Relaxed surfaces of LaNi2 (Fd-3m)

Miller indices refer to the conventional cell with roughly a = 7.3 Å. A slab's termination, or an adsorbate's site, needn't be the most stable one. Unless it was free, the lattice is the bulk crystal's, which may come from another functional.

A (100) slab (16 La and 32 Ni atoms), relaxed in r2SCAN with the first 18 atoms held:
48
Lattice="5.1696 0 0 0 10.3392 0 0 0 29.348" pbc="T T F"
Ni 1.292 1.292 12.389
Ni 1.292 3.877 12.389
Ni 1.292 6.462 12.389
Ni 1.292 9.047 12.389
La 3.877 0 13.303
La 3.877 5.17 13.303
Ni 0 2.585 14.217
Ni 2.585 2.585 14.217
Ni 0 7.754 14.217
Ni 2.585 7.754 14.217
La 1.292 0 15.131
La 1.292 5.17 15.131
Ni 3.877 1.292 16.045
Ni 3.877 3.877 16.045
Ni 3.877 6.462 16.045
Ni 3.877 9.047 16.045
La 1.292 2.585 16.959
La 1.292 7.754 16.959
La 3.877 5.216 6.731
La 1.292 0.01 8.062
Ni 3.877 1.364 8.92
Ni 3.877 3.953 8.909
Ni 3.877 6.39 8.922
Ni 3.877 8.979 8.921
La 1.292 3.194 9.154
La 1.292 7.196 9.192
Ni 0.078 0 10.546
Ni 2.507 0 10.546
Ni 0.007 5.17 10.69
Ni 2.578 5.17 10.69
La 3.877 2.491 11.408
La 3.877 7.85 11.418
Ni 2.602 0 17.871
Ni 5.152 0 17.871
Ni 2.6 5.17 17.872
Ni 5.154 5.17 17.872
La 3.877 2.587 18.816
La 3.877 7.751 18.816
Ni 1.292 1.208 19.62
Ni 1.292 3.965 19.623
Ni 1.292 6.375 19.623
Ni 1.292 9.131 19.62
Ni 0.019 2.585 21.146
Ni 2.566 2.585 21.146
Ni 0.019 7.754 21.146
Ni 2.566 7.754 21.146
La 3.877 5.169 21.178
La 3.877 10.338 21.171

A (111) slab (32 La and 64 Ni atoms), relaxed in r2SCAN with the first 52 atoms held:
96
Lattice="8.954 0 0 0 10.3392 0 0 0 32.5239" pbc="T T F"
La 8.208 1.292 12.041
La 3.731 3.877 12.041
La 8.208 6.462 12.041
La 3.731 9.047 12.041
Ni 5.223 1.292 12.569
Ni 0.746 3.877 12.569
Ni 5.223 6.462 12.569
Ni 0.746 9.047 12.569
La 2.239 1.292 13.096
La 6.716 3.877 13.096
La 2.239 6.462 13.096
La 6.716 9.047 13.096
Ni 0 0 14.679
Ni 4.477 0 14.679
Ni 6.716 1.292 14.679
Ni 0 2.585 14.679
Ni 4.477 2.585 14.679
Ni 2.239 3.877 14.679
Ni 0 5.17 14.679
Ni 4.477 5.17 14.679
Ni 6.716 6.462 14.679
Ni 0 7.754 14.679
Ni 4.477 7.754 14.679
Ni 2.239 9.047 14.679
La 2.239 1.292 16.262
La 6.716 3.877 16.262
La 2.239 6.462 16.262
La 6.716 9.047 16.262
Ni 8.208 1.292 16.79
Ni 3.731 3.877 16.79
Ni 8.208 6.462 16.79
Ni 3.731 9.047 16.79
La 5.223 1.292 17.317
La 0.746 3.877 17.317
La 5.223 6.462 17.317
La 0.746 9.047 17.317
Ni 2.985 0 18.9
Ni 7.462 0 18.9
Ni 0.746 1.292 18.9
Ni 2.985 2.585 18.9
Ni 7.462 2.585 18.9
Ni 5.223 3.877 18.9
Ni 2.985 5.17 18.9
Ni 7.462 5.17 18.9
Ni 0.746 6.462 18.9
Ni 2.985 7.754 18.9
Ni 7.462 7.754 18.9
Ni 5.223 9.047 18.9
La 5.223 1.292 20.483
La 0.746 3.877 20.483
La 5.223 6.462 20.483
La 0.746 9.047 20.483
La 5.688 1.293 8.179
La 0.463 3.238 8.226
La 0.463 9.686 8.227
La 7.748 6.462 8.518
La 3.882 4.437 8.561
La 3.881 8.488 8.561
Ni 2.398 1.294 8.687
Ni 6.728 3.831 8.691
Ni 1.964 6.463 8.675
Ni 6.728 9.093 8.691
Ni 3.821 1.293 10.534
Ni 1.447 5.112 10.52
Ni 5.93 5.221 10.507
Ni 3.715 6.463 10.515
Ni 5.93 7.704 10.507
Ni 1.447 7.813 10.521
Ni 1.562 2.596 10.577
Ni 5.943 2.606 10.598
Ni 8.203 3.924 10.595
Ni 8.203 9 10.596
Ni 1.563 10.33 10.576
Ni 5.943 10.32 10.598
Ni 2.234 1.296 20.949
Ni 2.234 6.466 20.947
Ni 6.7 3.886 20.953
Ni 6.7 9.057 20.953
La 8.207 1.275 21.502
La 8.206 6.443 21.504
Ni 3.714 1.43 22.872
Ni 3.714 6.599 22.871
Ni 1.286 0.14 23.005
Ni 6.09 0.133 23.009
Ni 1.337 2.587 22.957
Ni 6.063 2.634 22.978
Ni 1.288 5.31 23.003
Ni 6.091 5.302 23.009
Ni 1.335 7.755 22.956
Ni 6.061 7.805 22.977
Ni 8.169 3.993 23.135
Ni 8.168 9.164 23.135
La 3.66 4.031 23.326
La 3.656 9.201 23.324
La 8.034 2.046 24.71
La 8.023 7.222 24.712
